Relaxed point defects in ScTi4N4 (P-3m1)

Each is one defect in a periodic cell, named by the atoms that it adds and removes. Nearby atoms may have rearranged, and its site needn't be the most stable one. Unless it was free, the lattice is the bulk crystal's, which may come from another functional.

Cu in place of one Sc atom (CuN48Sc11Ti48), relaxed in r2SCAN:
108
Lattice="-9.0953 -5.2512 0 9.0953 -5.2512 0 0 0 12.201" pbc="T T T"
Sc -4.545 -7.876 0
Sc -3.029 -5.25 -0.001
Sc 0.002 -5.25 0
Sc 3.034 -5.25 -0.001
Sc -4.546 -2.624 0
Cu -9.092 -5.25 0.196
N -6.073 -6.994 1.324
N -3.027 -7.002 1.325
N 0.002 -7.014 1.324
N 3.032 -7.002 1.325
N -4.548 -4.375 1.325
N -1.513 -4.372 1.325
N 1.517 -4.372 1.325
N 4.553 -4.375 1.325
N -3.018 -1.742 1.324
N -1.544 -9.608 1.376
N -7.546 -4.357 1.376
N 0.003 -1.785 1.376
Ti 0.002 -8.772 2.539
Ti -7.595 -6.115 2.539
Ti -1.496 -0.864 2.54
Ti -3.045 -8.742 2.56
Ti -4.554 -6.115 2.551
Ti -1.518 -6.138 2.551
Ti 1.523 -6.138 2.551
Ti 4.559 -6.115 2.551
Ti -6.046 -3.491 2.56
Ti -3.016 -3.497 2.551
Ti 0.002 -3.517 2.56
Ti 3.021 -3.497 2.551
N -4.551 -7.872 3.761
N -1.515 -7.878 3.763
N 1.52 -7.878 3.763
N 0.002 -5.256 3.761
N -9.093 -5.25 3.758
N -6.063 -5.247 3.763
N -3.029 -5.25 3.759
N 3.034 -5.25 3.759
N 6.067 -5.247 3.763
N -4.54 -2.621 3.761
N -1.511 -2.624 3.763
N 1.515 -2.624 3.763
Ti -1.519 -9.622 4.892
Ti -6.057 -7.002 4.897
Ti -3.033 -6.994 4.902
Ti 0.002 -6.996 4.897
Ti 3.037 -6.994 4.902
Ti -7.571 -4.371 4.891
Ti -4.538 -4.375 4.902
Ti -1.518 -4.381 4.901
Ti 1.522 -4.381 4.902
Ti 4.543 -4.375 4.901
Ti -3.033 -1.751 4.896
Ti 0.002 -1.756 4.892
Ti -3.03 -8.75 7.305
Ti 0.002 -8.744 7.31
Ti -7.571 -6.129 7.31
Ti -4.538 -6.126 7.298
Ti -1.517 -6.119 7.298
Ti 1.521 -6.119 7.298
Ti 4.543 -6.126 7.298
Ti -6.061 -3.499 7.305
Ti -3.034 -3.505 7.298
Ti 0.002 -3.5 7.305
Ti 3.038 -3.505 7.298
Ti -1.52 -0.877 7.31
N -4.538 -7.88 8.437
N -1.51 -7.875 8.437
N 1.514 -7.875 8.437
N -6.063 -5.253 8.437
N 6.067 -5.253 8.437
N -9.093 -5.25 8.439
N -3.03 -5.25 8.44
N 0.002 -5.241 8.437
N 3.034 -5.25 8.44
N -4.553 -2.629 8.437
N -1.516 -2.621 8.437
N 1.52 -2.621 8.437
Ti -6.047 -7.009 9.641
Ti -3.016 -7.004 9.647
Ti 0.002 -6.984 9.641
Ti 3.021 -7.004 9.647
Ti -4.555 -4.384 9.647
Ti -1.517 -4.361 9.647
Ti 1.522 -4.362 9.647
Ti 4.56 -4.384 9.647
Ti -3.044 -1.757 9.641
Ti -1.487 -9.641 9.668
Ti -7.604 -4.39 9.668
Ti 0.002 -1.718 9.668
N 0.002 -8.723 10.817
N -7.553 -6.139 10.817
N -1.538 -0.888 10.817
N -3.018 -8.757 10.875
N -4.548 -6.125 10.874
N -1.512 -6.127 10.874
N 1.517 -6.127 10.874
N 4.553 -6.125 10.874
N -6.073 -3.506 10.875
N -3.028 -3.497 10.874
N 0.002 -3.486 10.875
N 3.033 -3.497 10.874
Sc -1.484 -7.925 12.196
Sc 1.489 -7.925 12.196
Sc -6.118 -5.251 12.196
Sc 6.123 -5.251 12.196
Sc -1.485 -2.574 12.196
Sc 1.49 -2.574 12.196

Cu in place of one Ti atom (CuN48Sc12Ti47, net moment 1.7 μB), relaxed in r2SCAN:
108
Lattice="-9.0953 -5.2512 0 9.0953 -5.2512 0 0 0 12.201" pbc="T T T"
Sc 1.518 -7.874 0.011
Sc -9.094 -5.251 0.011
Sc -6.06 -5.251 0.011
N -6.057 -7 1.328
N -3.019 -7.006 1.32
N 0.005 -6.997 1.328
N 3.031 -6.997 1.328
N -7.577 -4.375 1.335
N -4.544 -4.379 1.328
N -1.514 -4.375 1.323
N 1.518 -4.363 1.32
N 4.55 -4.375 1.323
N 7.58 -4.379 1.328
N -3.04 -1.755 1.32
N -0.002 -1.748 1.328
Ti -4.505 -6.149 2.533
Ti 1.518 -6.078 2.533
Ti -1.554 -0.897 2.533
Ti 0.028 -8.766 2.571
Ti -7.577 -6.095 2.571
Ti -1.494 -6.133 2.55
Ti 4.53 -6.133 2.55
Ti -6.087 -3.515 2.571
Ti -3.046 -3.513 2.55
Ti -0.001 -3.478 2.55
Ti 3.038 -3.478 2.55
Ti 6.082 -3.513 2.55
N 1.518 -7.829 3.724
N -6.021 -5.273 3.724
N -0.038 -0.022 3.724
N -4.534 -7.875 3.764
N -1.487 -7.891 3.774
N -3.025 -5.26 3.764
N 6.061 -5.26 3.764
N 0.008 -5.241 3.764
N 3.028 -5.241 3.764
N -4.572 -2.64 3.774
N -1.524 -2.624 3.764
N 1.518 -2.593 3.774
Ti -6.054 -6.962 4.874
Ti -3.015 -7.009 4.891
Ti 0.039 -7.013 4.874
Ti 2.997 -7.013 4.874
Ti -4.575 -4.4 4.874
Ti -1.514 -4.375 4.893
Ti 1.518 -4.358 4.891
Ti 4.55 -4.375 4.893
Ti 7.611 -4.4 4.874
Ti -3.044 -1.757 4.891
Ti -0.005 -1.711 4.874
Cu -7.577 -4.375 5.228
Ti -0.005 -8.746 7.325
Ti -4.539 -6.129 7.308
Ti -1.51 -6.122 7.305
Ti 1.518 -6.118 7.308
Ti 4.547 -6.122 7.305
Ti -6.053 -3.495 7.325
Ti -3.028 -3.504 7.305
Ti -0.002 -3.498 7.305
Ti 3.038 -3.498 7.305
Ti 6.065 -3.504 7.305
Ti -1.52 -0.877 7.308
Ti 1.518 -0.883 7.325
N -4.541 -7.877 8.437
N -1.511 -7.877 8.439
N 1.518 -7.868 8.437
N -6.055 -5.254 8.437
N -3.026 -5.253 8.437
N 6.063 -5.253 8.437
N 0.003 -5.246 8.437
N 3.033 -5.246 8.437
N -4.548 -2.626 8.438
N -1.518 -2.625 8.437
N 1.518 -2.622 8.439
N -0.004 -0.002 8.437
Ti -6.059 -6.995 9.648
Ti -3.025 -7.003 9.646
Ti 0.008 -7.002 9.648
Ti 3.028 -7.002 9.648
Ti -7.577 -4.375 9.647
Ti -4.549 -4.379 9.648
Ti -1.514 -4.375 9.647
Ti 1.518 -4.37 9.646
Ti 4.55 -4.375 9.647
Ti 7.586 -4.379 9.648
Ti -3.034 -1.752 9.646
Ti 0.001 -1.744 9.648
N -3.027 -8.753 10.871
N 0.005 -8.752 10.873
N -7.577 -6.122 10.873
N -4.542 -6.127 10.872
N -1.511 -6.126 10.871
N 1.518 -6.121 10.872
N 4.547 -6.126 10.871
N -6.064 -3.501 10.873
N -3.032 -3.502 10.871
N 0.002 -3.496 10.871
N 3.035 -3.496 10.871
N -1.517 -0.876 10.873
Sc -4.542 -7.879 12.196
Sc -1.51 -7.877 12.2
Sc -3.025 -5.251 12.196
Sc 6.061 -5.251 12.196
Sc 0.001 -5.245 12.196
Sc 3.035 -5.245 12.196
Sc -4.549 -2.626 12.199
Sc -1.517 -2.628 12.196
Sc 1.518 -2.62 12.2

Cu in place of one N atom (CuN47Sc12Ti48), relaxed in r2SCAN:
108
Lattice="-9.0953 -5.2512 0 9.0953 -5.2512 0 0 0 12.201" pbc="T T T"
Sc -9.093 -5.25 0.031
N -1.513 -9.626 1.34
N -6.078 -6.991 1.319
N -3.03 -6.998 1.295
N 0.002 -7.02 1.319
N 3.035 -6.998 1.295
N -7.578 -4.375 1.34
N -4.543 -4.375 1.295
N -1.515 -4.377 1.295
N 1.519 -4.376 1.295
N 4.548 -4.375 1.295
N -3.012 -1.739 1.319
N 0.002 -1.748 1.34
Ti -3.037 -8.746 2.515
Ti 0.003 -8.707 2.54
Ti -7.54 -6.146 2.54
Ti -4.548 -6.106 2.524
Ti -1.529 -6.137 2.524
Ti 1.534 -6.137 2.524
Ti 4.553 -6.106 2.525
Ti -6.054 -3.495 2.514
Ti -3.012 -3.507 2.525
Ti 0.002 -3.508 2.515
Ti 3.016 -3.507 2.524
Ti -1.551 -0.895 2.54
N -4.585 -7.852 3.732
N -1.543 -7.834 3.738
N 1.548 -7.834 3.738
N 0.002 -5.296 3.732
N -6.01 -5.245 3.738
N -3.029 -5.25 3.718
N 3.034 -5.25 3.718
N 6.015 -5.245 3.738
N -1.535 -2.67 3.738
N 1.54 -2.671 3.738
N -4.506 -2.601 3.732
Ti -6.087 -6.985 4.857
Ti -3.098 -6.962 4.88
Ti 0.002 -7.03 4.857
Ti 3.103 -6.962 4.88
Ti -1.512 -4.453 4.88
Ti 1.517 -4.453 4.88
Ti -4.478 -4.334 4.88
Ti 4.483 -4.334 4.88
Ti -3.003 -1.734 4.857
Ti -1.885 -9.411 4.953
Ti -7.205 -4.16 4.952
Ti 0.003 -2.178 4.953
Cu -9.093 -5.25 5.21
Ti 0.002 -8.758 7.33
Ti -3.071 -8.727 7.325
Ti -1.522 -6.154 7.278
Ti 1.526 -6.154 7.278
Ti -7.583 -6.122 7.329
Ti -4.567 -6.104 7.278
Ti 4.571 -6.104 7.278
Ti -6.02 -3.476 7.325
Ti -3 -3.492 7.278
Ti 0.002 -3.547 7.325
Ti 3.005 -3.492 7.278
Ti -1.507 -0.87 7.329
N -4.566 -7.863 8.428
N -1.518 -7.885 8.44
N 1.522 -7.886 8.44
N 0.002 -5.274 8.428
N 3.034 -5.25 8.424
N -6.068 -5.242 8.44
N -3.03 -5.25 8.424
N 6.072 -5.242 8.44
N -4.525 -2.612 8.428
N -1.503 -2.623 8.44
N 1.508 -2.623 8.44
N -9.093 -5.25 8.45
Ti -6.058 -7.002 9.631
Ti -3.03 -6.998 9.634
Ti 0.002 -6.997 9.631
Ti 3.035 -6.999 9.634
Ti -4.544 -4.375 9.634
Ti -1.515 -4.376 9.634
Ti 1.519 -4.376 9.634
Ti 4.548 -4.375 9.634
Ti -3.033 -1.751 9.631
Ti -1.508 -9.629 9.653
Ti -7.583 -4.378 9.653
Ti 0.002 -1.743 9.653
N 0.002 -8.756 10.872
N -3.038 -8.746 10.86
N -7.582 -6.123 10.872
N -4.547 -6.122 10.856
N -1.515 -6.128 10.856
N 1.52 -6.128 10.856
N 4.551 -6.122 10.856
N -6.052 -3.494 10.86
N -3.026 -3.5 10.856
N 0.002 -3.51 10.86
N 3.031 -3.5 10.856
N -1.509 -0.871 10.872
Sc -4.551 -7.872 12.187
Sc -1.515 -7.883 12.187
Sc 1.52 -7.883 12.187
Sc 0.002 -5.256 12.187
Sc -6.067 -5.245 12.187
Sc -3.029 -5.25 12.178
Sc 3.034 -5.25 12.178
Sc 6.072 -5.245 12.188
Sc -4.54 -2.621 12.187
Sc -1.506 -2.622 12.188
Sc 1.511 -2.622 12.187
